Relaxed structures: P42/nmc ZrO2(100) on Fm-3m PbS(110)

4 cells of ZrO2(100) on 3 of PbS(110), with [010] along [1-1-2]; the film is strained by +1.2% and −1.0% in the plane and −0.2% along its normal. The learned potential PET-MAD placed the film on the substrate, for up to three pairs of terminations. DFT then relaxed up to 6 Å on each side of the interface, with the rest of the substrate held and the rest of the film rigid, and the same atoms of each slab alone.

The interface (88 O, 33 Pb, 33 S and 44 Zr atoms), relaxed in r2SCAN+rVV10:
198
Lattice="4.2033 5.9444 0 -8.4066 5.9444 0 0 0 56" pbc="T T F"
Pb 0.002 0.223 7.24
Pb -4.202 6.167 7.24
Pb 0.002 6.167 7.24
S -0.003 2.885 7.315
S -4.206 8.829 7.315
S -0.003 8.829 7.315
S -6.305 5.978 9.09
S -2.101 5.978 9.09
S 2.102 5.978 9.09
Pb -2.104 3.016 9.158
Pb 2.099 3.016 9.158
Pb -2.104 8.96 9.158
Pb -0.002 0.081 11.46
S 0.002 2.871 11.488
Pb -4.205 6.025 11.46
Pb -0.002 6.025 11.46
S -4.201 8.815 11.488
S 0.002 8.815 11.488
Pb -2.102 2.972 13.483
Pb 2.102 2.972 13.483
S -6.305 5.944 13.483
S -2.102 5.944 13.483
S 2.102 5.944 13.483
Pb -2.102 8.917 13.483
Pb 0 0 15.585
S -4.203 2.972 15.585
S 0 2.972 15.585
Pb -4.203 5.944 15.585
Pb 0 5.944 15.585
S -4.203 8.917 15.585
Pb -2.102 2.972 17.687
Pb 2.102 2.972 17.687
S -6.305 5.944 17.687
S -2.102 5.944 17.687
S 2.102 5.944 17.687
Pb -2.102 8.917 17.687
Pb 0 0 19.788
S -4.203 2.972 19.788
S 0 2.972 19.788
Pb -4.203 5.944 19.788
Pb 0 5.944 19.788
S -4.203 8.917 19.788
Pb -2.102 2.972 21.89
Pb 2.102 2.972 21.89
S -6.305 5.944 21.89
S -2.102 5.944 21.89
S 2.102 5.944 21.89
Pb -2.102 8.917 21.89
S -0.03 3.01 23.857
Pb -0.058 5.919 23.92
S -4.11 8.944 23.949
Pb -4.168 11.825 23.899
Pb -4.203 5.933 24.013
S -0.153 8.972 24.01
Pb -2.132 3.015 26.117
S -6.341 5.886 26.146
S -1.971 5.955 26.085
Pb -6.362 8.808 26.072
S 2.061 5.92 26.248
Pb -2.03 8.913 26.217
S -0.026 2.938 27.874
Pb 4.129 5.846 27.956
Pb -0.009 5.569 28.064
S -4.034 3.283 28.168
S -4.654 9.072 28.281
Pb -4.226 6.078 28.608
O -5.451 6.377 30.549
O 3.103 5.644 30.588
O -0.635 4.328 30.684
O -3.067 5.354 30.668
O 0.835 7.044 30.721
O -1.284 8.354 30.736
Zr -3.612 3.201 30.778
Zr -5.383 9.528 30.826
O 1.267 2.425 30.909
O -3.319 10.113 30.881
Zr -7.491 6.324 31.05
Zr -1.199 6.261 31.067
O -2.312 2.804 32.344
Zr 1.95 6.43 32.331
Zr -0.049 3.402 32.356
O -4.571 4.083 32.44
Zr -4.405 6.199 32.413
O -4.573 8.467 32.37
Zr -2.341 9.204 32.396
O 1.92 4.323 32.506
O -0.286 1.217 32.573
O -2.448 7.059 32.596
O -6.551 5.663 32.704
O -0.193 5.733 32.718
O 1.207 2.435 34.323
Zr -3.193 3.209 34.313
O -0.932 3.857 34.302
O -3.081 5.307 34.309
O -5.066 6.889 34.318
O 1.43 6.975 34.268
Zr -5.292 9.22 34.332
O -3.052 9.627 34.28
Zr -1.254 6.214 34.414
Zr -7.467 6.349 34.419
O -0.845 8.255 34.368
O 3.389 5.306 34.459
O -0.277 1.197 36.11
O -2.372 2.683 36.109
Zr -0.055 3.268 36.109
O -4.481 4.17 36.11
O 1.824 4.17 36.11
O -6.575 5.655 36.109
O -0.27 5.655 36.109
Zr -4.258 6.24 36.109
Zr 2.047 6.24 36.109
O -2.379 7.142 36.11
O -4.474 8.627 36.109
Zr -2.156 9.212 36.109
O 1.208 2.371 37.904
Zr -3.217 3.271 37.903
O -0.899 3.86 37.904
O -2.995 5.343 37.904
O 3.31 5.343 37.904
Zr -7.42 6.243 37.903
Zr -1.115 6.243 37.903
O -5.102 6.832 37.904
O 1.203 6.832 37.904
O -0.894 8.315 37.904
Zr -5.319 9.215 37.903
O -3.001 9.804 37.904
O -0.277 1.197 39.698
O -2.372 2.683 39.697
Zr -0.055 3.268 39.697
O -4.481 4.17 39.698
O 1.824 4.17 39.698
O -6.575 5.655 39.697
O -0.27 5.655 39.697
Zr -4.258 6.24 39.697
Zr 2.047 6.24 39.697
O -2.379 7.142 39.698
O -4.474 8.627 39.697
Zr -2.156 9.212 39.697
O 1.208 2.371 41.492
Zr -3.217 3.271 41.491
O -0.899 3.86 41.492
O -2.995 5.343 41.492
O 3.31 5.343 41.492
Zr -7.42 6.243 41.491
Zr -1.115 6.243 41.491
O -5.102 6.832 41.492
O 1.203 6.832 41.492
O -0.894 8.315 41.492
Zr -5.319 9.215 41.491
O -3.001 9.804 41.492
O -0.277 1.197 43.286
O -2.372 2.683 43.285
Zr -0.055 3.268 43.285
O -4.481 4.17 43.286
O 1.824 4.17 43.286
O -6.575 5.655 43.285
O -0.27 5.655 43.285
Zr -4.258 6.24 43.285
Zr 2.047 6.24 43.285
O -2.379 7.142 43.286
O -4.474 8.627 43.285
Zr -2.156 9.212 43.285
O 1.231 2.358 44.967
Zr -3.263 3.304 44.972
O -2.972 5.33 44.967
O 3.333 5.33 44.967
Zr -7.467 6.276 44.972
Zr -1.162 6.276 44.972
O -0.871 8.302 44.967
Zr -5.365 9.248 44.972
O -0.879 3.861 45.114
O -5.083 6.833 45.114
O 1.222 6.833 45.114
O -2.981 9.805 45.114
O -0.444 1.317 46.904
O -2.516 2.785 46.882
O -4.648 4.29 46.904
O 1.657 4.289 46.904
O -6.72 5.757 46.882
O -0.415 5.757 46.882
O -2.546 7.262 46.904
O -4.618 8.729 46.882
Zr -0.362 3.488 47.148
Zr -4.565 6.46 47.148
Zr 1.74 6.46 47.148
Zr -2.463 9.432 47.148
Zr -3.552 3.515 48.433
Zr -7.756 6.487 48.433
Zr -1.451 6.487 48.433
Zr -5.654 9.459 48.433
O -1.423 4.241 48.705
O -5.627 7.213 48.705
O 0.678 7.213 48.705
O -3.525 10.185 48.705
O 0.792 2.672 48.752
O -3.411 5.644 48.752
O 2.894 5.644 48.752
O -1.31 8.616 48.752

The strained slab of P42/nmc ZrO2(100) alone (88 O and 44 Zr atoms), relaxed in r2SCAN+rVV10:
132
Lattice="4.2033 5.9444 0 -8.4066 5.9444 0 0 0 32" pbc="T T F"
O 0.784 2.679 6.963
O -1.428 4.244 7.008
O -3.419 5.651 6.963
O 2.885 5.651 6.962
O -5.632 7.216 7.008
O 0.674 7.216 7.008
O -1.318 8.624 6.962
O -3.53 10.188 7.008
Zr -3.55 3.514 7.27
Zr -7.753 6.487 7.27
Zr -1.448 6.487 7.27
Zr -5.652 9.459 7.27
Zr -0.359 3.487 8.56
Zr -4.562 6.46 8.56
Zr 1.743 6.46 8.56
Zr -2.461 9.432 8.56
O -0.434 1.311 8.809
O -2.505 2.777 8.813
O -4.638 4.283 8.809
O 1.667 4.283 8.809
O -6.708 5.749 8.813
O -0.404 5.749 8.813
O -2.536 7.255 8.809
O -4.607 8.721 8.813
O -0.898 3.871 10.585
O -5.101 6.844 10.585
O 1.204 6.844 10.585
O -2.999 9.816 10.585
O 1.215 2.371 10.724
Zr -3.271 3.313 10.717
O -2.988 5.343 10.724
O 3.317 5.343 10.724
Zr -7.475 6.285 10.717
Zr -1.17 6.285 10.717
O -0.886 8.316 10.724
Zr -5.373 9.257 10.717
O -0.284 1.204 12.412
O -2.379 2.689 12.411
Zr -0.062 3.274 12.411
O -4.488 4.176 12.412
O 1.817 4.176 12.412
O -6.582 5.661 12.411
O -0.277 5.661 12.411
Zr -4.265 6.246 12.411
Zr 2.04 6.246 12.411
O -2.386 7.148 12.412
O -4.481 8.633 12.411
Zr -2.163 9.218 12.411
O 1.201 2.377 14.206
Zr -3.224 3.277 14.205
O -0.906 3.866 14.206
O -3.002 5.349 14.206
O 3.303 5.349 14.206
Zr -7.427 6.249 14.205
Zr -1.122 6.249 14.205
O -5.109 6.838 14.206
O 1.196 6.838 14.206
O -0.901 8.321 14.206
Zr -5.326 9.221 14.205
O -3.007 9.81 14.206
O -0.284 1.204 16
O -2.379 2.689 15.999
Zr -0.062 3.274 15.999
O -4.488 4.176 16
O 1.817 4.176 16
O -6.582 5.661 15.999
O -0.277 5.661 15.999
Zr -4.265 6.246 15.999
Zr 2.04 6.246 15.999
O -2.386 7.148 16
O -4.481 8.633 15.999
Zr -2.163 9.218 15.999
O 1.201 2.377 17.794
Zr -3.224 3.277 17.793
O -0.906 3.866 17.794
O -3.002 5.349 17.794
O 3.303 5.349 17.794
Zr -7.427 6.249 17.793
Zr -1.122 6.249 17.793
O -5.109 6.838 17.794
O 1.196 6.838 17.794
O -0.901 8.321 17.794
Zr -5.326 9.221 17.793
O -3.007 9.81 17.794
O -0.284 1.204 19.588
O -2.379 2.689 19.587
Zr -0.062 3.274 19.587
O -4.488 4.176 19.588
O 1.817 4.176 19.588
O -6.582 5.661 19.587
O -0.277 5.661 19.587
Zr -4.265 6.246 19.587
Zr 2.04 6.246 19.587
O -2.386 7.148 19.588
O -4.481 8.633 19.587
Zr -2.163 9.218 19.587
O 1.224 2.364 21.269
Zr -3.27 3.31 21.274
O -2.979 5.336 21.269
O 3.325 5.336 21.269
Zr -7.474 6.282 21.274
Zr -1.169 6.282 21.274
O -0.878 8.308 21.269
Zr -5.372 9.254 21.274
O -0.886 3.867 21.416
O -5.09 6.839 21.416
O 1.215 6.839 21.416
O -2.988 9.812 21.416
O -0.451 1.323 23.206
O -2.523 2.791 23.184
O -4.655 4.296 23.206
O 1.65 4.296 23.206
O -6.727 5.763 23.184
O -0.422 5.763 23.184
O -2.553 7.268 23.206
O -4.625 8.736 23.184
Zr -0.369 3.494 23.45
Zr -4.572 6.466 23.45
Zr 1.733 6.466 23.45
Zr -2.47 9.438 23.45
Zr -3.559 3.521 24.735
Zr -7.763 6.493 24.735
Zr -1.458 6.493 24.735
Zr -5.661 9.465 24.735
O -1.43 4.247 25.007
O -5.634 7.219 25.007
O 0.671 7.219 25.007
O -3.532 10.191 25.007
O 0.785 2.678 25.054
O -3.418 5.65 25.054
O 2.887 5.65 25.054
O -1.317 8.622 25.054
